Relaxed structures from a DFT study of gaseous TaF5(NMe3); name: pentafluoro(trimethylamine)tantalum

They can include metastable forms and fragments. An ion may have rearranged or come apart. Learned potentials proposed many of the starting structures.

The neutral form of TaF5(NMe3) (3 C, 5 F, 9 H, 1 N and 1 Ta atoms, singlet), relaxed in ωB97X-D3(BJ):
19
pbc="F F F"
Ta 1.493 -0.203 -1.234
F 0.685 1.334 -1.988
F 2.43 0.914 -0.032
F 2.843 -0.362 -2.507
F 0.251 -1.333 -2.109
F 2.004 -1.667 -0.154
C -0.441 -1.16 1.125
N -0.31 0.04 0.265
C -1.577 0.217 -0.487
C -0.109 1.231 1.124
H -1.316 -1.05 1.788
H 0.465 -1.285 1.728
H -0.569 -2.049 0.494
H -1.501 1.102 -1.13
H -1.761 -0.665 -1.111
H -2.411 0.347 0.223
H -0.987 1.371 1.778
H 0.022 2.118 0.491
H 0.789 1.1 1.737

The cation of TaF5(NMe3) (3 C, 5 F, 9 H, 1 N and 1 Ta atoms, charge +1, doublet), relaxed in ωB97X-D3(BJ):
19
pbc="F F F"
Ta -0.556 -2.021 -2.411
F 1.206 -2.536 -2.561
F -1.564 -2.574 -0.958
F -1.153 -3.453 -3.422
F 0.02 -0.57 -1.278
F -1.243 -0.781 -3.585
C -0.556 1.963 0.517
N 0.258 0.941 1.133
C -0.369 -0.144 1.849
C 1.688 0.949 0.938
H -1.609 1.827 0.787
H -0.428 1.888 -0.577
H -0.195 2.953 0.842
H 0.389 -0.815 2.267
H -1.001 0.274 2.65
H -1.021 -0.693 1.147
H 2.005 1.89 0.474
H 1.944 0.1 0.279
H 2.187 0.801 1.909

The anion of TaF5(NMe3) (3 C, 5 F, 9 H, 1 N and 1 Ta atoms, charge -1, doublet), relaxed in ωB97X-D3(BJ):
19
pbc="F F F"
Ta 1.475 -0.21 -1.225
F 0.694 1.459 -1.847
F 2.648 0.805 0.061
F 2.916 -0.29 -2.554
F 0.223 -1.273 -2.395
F 1.846 -1.827 -0.231
C -0.438 -1.119 1.204
N -0.352 0.038 0.303
C -1.598 0.147 -0.473
C -0.135 1.264 1.085
H -1.292 -1.003 1.901
H 0.496 -1.212 1.771
H -0.564 -2.034 0.611
H -1.525 1.012 -1.144
H -1.716 -0.753 -1.09
H -2.468 0.269 0.204
H -0.971 1.429 1.795
H -0.056 2.115 0.397
H 0.816 1.182 1.628

The neutral form of TaF4(NMe3) (3 C, 4 F, 9 H, 1 N and 1 Ta atoms, doublet), relaxed in ωB97X-D3(BJ):
18
pbc="F F F"
Ta -1.531 -1.07 0.838
F -0.111 -1.261 2.12
F -1.027 -2.36 -0.455
F -2.181 0.651 1.289
F -3.276 -1.806 0.952
C -0.272 0.692 -1.406
N 0.236 0.163 -0.127
C 0.639 1.283 0.75
C 1.41 -0.699 -0.377
H -1.146 1.332 -1.216
H -0.57 -0.144 -2.054
H 0.504 1.287 -1.92
H -0.219 1.945 0.92
H 1.459 1.855 0.282
H 0.978 0.881 1.713
H 2.221 -0.111 -0.841
H 1.76 -1.115 0.576
H 1.127 -1.522 -1.044

The cation of TaF4(NMe3) (3 C, 4 F, 9 H, 1 N and 1 Ta atoms, charge +1, singlet), relaxed in ωB97X-D3(BJ):
18
pbc="F F F"
Ta 0.304 1.654 1.006
F 0.588 3.201 1.961
F 1.319 0.582 2.089
F -1.517 1.648 1.197
F 1.028 2.261 -0.563
C -0.715 -1.257 0.724
N -0.045 -0.248 -0.151
C 1.259 -0.8 -0.625
C -0.916 0.033 -1.331
H -0.879 -2.184 0.154
H -1.686 -0.87 1.061
H -0.078 -1.48 1.59
H 1.08 -1.723 -1.196
H 1.757 -0.07 -1.276
H 1.898 -1.034 0.237
H -1.884 0.428 -0.994
H -0.424 0.758 -1.993
H -1.088 -0.899 -1.89

The anion of TaF4(NMe3) (3 C, 4 F, 9 H, 1 N and 1 Ta atoms, charge -1, singlet), relaxed in ωB97X-D3(BJ):
18
pbc="F F F"
Ta -2.879 -2.034 -0.455
F -4.403 -1.8 0.681
F -1.337 -2.261 -1.572
F -1.72 -1.836 1.068
F -4.021 -2.22 -1.979
C 1.244 -0.529 -0.256
N 1.354 0.66 0.58
C 0.036 1.133 0.982
C 2.101 1.704 -0.09
H 0.674 -1.308 0.268
H 2.251 -0.916 -0.485
H 0.717 -0.331 -1.214
H -0.516 0.324 1.48
H -0.577 1.466 0.115
H 0.141 1.981 1.68
H 1.612 2.048 -1.031
H 2.211 2.578 0.574
H 3.111 1.341 -0.347
